Relaxed structures: Cu(001) on K-ended KMgF3(001) (cubic perovskite structure)

The metal film is strained to fit the substrate, and the learned potential PET-MAD placed it. DFT then relaxed the substrate's upper half and the film's two nearest planes, with the rest of the film rigid.

The substrate's slab alone (45 F, 15 K and 15 Mg atoms), relaxed in r2SCAN+rVV10:
75
Lattice="3.9621 7.9243 0 -7.9243 3.9621 0 0 0 29.5589" pbc="T T F"
F -3.962 1.981 5.5
F 0 1.981 5.5
F -5.943 3.962 5.5
F -1.981 3.962 5.5
F 1.981 3.962 5.5
F -3.962 5.943 5.5
F 0 5.943 5.5
F -1.981 7.924 5.5
F 1.981 7.924 5.5
F -3.962 9.905 5.5
Mg -1.981 1.981 5.614
Mg -5.943 5.943 5.614
Mg -1.981 5.943 5.614
Mg 1.981 5.943 5.614
Mg -1.981 9.905 5.614
K 0 0 7.5
F -1.981 1.981 7.549
K -3.962 3.962 7.5
K 0 3.962 7.5
F -5.943 5.943 7.549
F -1.981 5.943 7.549
F 1.981 5.943 7.549
K -3.962 7.924 7.5
K 0 7.924 7.5
F -1.981 9.905 7.549
F -3.962 1.981 9.528
Mg -1.981 1.981 9.528
F 0 1.981 9.528
F -5.943 3.962 9.528
F -1.981 3.962 9.528
F 1.981 3.962 9.528
Mg -5.943 5.943 9.528
F -3.962 5.943 9.528
Mg -1.981 5.943 9.528
F 0 5.943 9.528
Mg 1.981 5.943 9.528
F -1.981 7.924 9.528
F 1.981 7.924 9.528
F -3.962 9.905 9.528
Mg -1.981 9.905 9.528
K 0 0 11.509
F -1.981 1.981 11.509
K -3.962 3.962 11.509
K 0 3.962 11.509
F -5.943 5.943 11.509
F -1.981 5.943 11.509
F 1.981 5.943 11.509
K -3.962 7.924 11.509
K 0 7.924 11.509
F -1.981 9.905 11.509
F -3.962 1.981 13.48
Mg -1.981 1.981 13.509
F 0 1.981 13.48
F -5.943 3.962 13.48
F -1.981 3.962 13.48
F 1.981 3.962 13.48
Mg -5.943 5.943 13.509
F -3.962 5.943 13.48
Mg -1.981 5.943 13.509
F 0 5.943 13.48
Mg 1.981 5.943 13.509
F -1.981 7.924 13.48
F 1.981 7.924 13.48
F -3.962 9.905 13.48
Mg -1.981 9.905 13.509
K 0 0 15.407
K -3.962 3.962 15.407
K 0.001 3.962 15.407
K -3.962 7.924 15.407
K 0 7.924 15.407
F -1.981 1.981 15.474
F -5.943 5.943 15.474
F -1.981 5.943 15.474
F 1.981 5.943 15.474
F -1.981 9.905 15.474

The strained film alone (52 Cu atoms), relaxed in r2SCAN+rVV10:
52
Lattice="3.9621 7.9243 0 -7.9243 3.9621 0 0 0 29.5589" pbc="T T F"
Cu 0.077 1.154 17.634
Cu -3.276 2.069 17.634
Cu -1.142 3.288 17.634
Cu -4.495 4.202 17.634
Cu 0.991 4.507 17.634
Cu -2.361 5.421 17.634
Cu -5.714 6.336 17.634
Cu -0.228 6.64 17.634
Cu -3.58 7.555 17.634
Cu 1.906 7.859 17.634
Cu -1.447 8.774 17.634
Cu -4.8 9.688 17.634
Cu -2.666 10.907 17.634
Cu -1.599 1.612 19.43
Cu -4.951 2.526 19.43
Cu 0.535 2.831 19.43
Cu -2.818 3.745 19.43
Cu -6.17 4.66 19.43
Cu -0.684 4.964 19.43
Cu -4.037 5.879 19.43
Cu 1.449 6.183 19.43
Cu -1.903 7.098 19.43
Cu 3.583 7.403 19.43
Cu -5.256 8.012 19.43
Cu 0.23 8.317 19.43
Cu -3.122 9.231 19.43
Cu 0.078 1.155 21.29
Cu -3.275 2.07 21.29
Cu -1.141 3.289 21.29
Cu -4.494 4.203 21.29
Cu 0.992 4.508 21.29
Cu -2.36 5.422 21.29
Cu -5.713 6.337 21.29
Cu -0.227 6.641 21.29
Cu -3.58 7.556 21.29
Cu 1.906 7.86 21.29
Cu -1.446 8.775 21.29
Cu -4.799 9.689 21.29
Cu -2.665 10.908 21.29
Cu -1.598 1.612 23.07
Cu -4.951 2.527 23.07
Cu 0.535 2.831 23.07
Cu -2.818 3.746 23.07
Cu -6.17 4.66 23.07
Cu -0.684 4.965 23.07
Cu -4.037 5.879 23.07
Cu 1.449 6.184 23.07
Cu -1.903 7.098 23.07
Cu 3.583 7.403 23.07
Cu -5.256 8.013 23.07
Cu 0.23 8.317 23.07
Cu -3.122 9.232 23.07
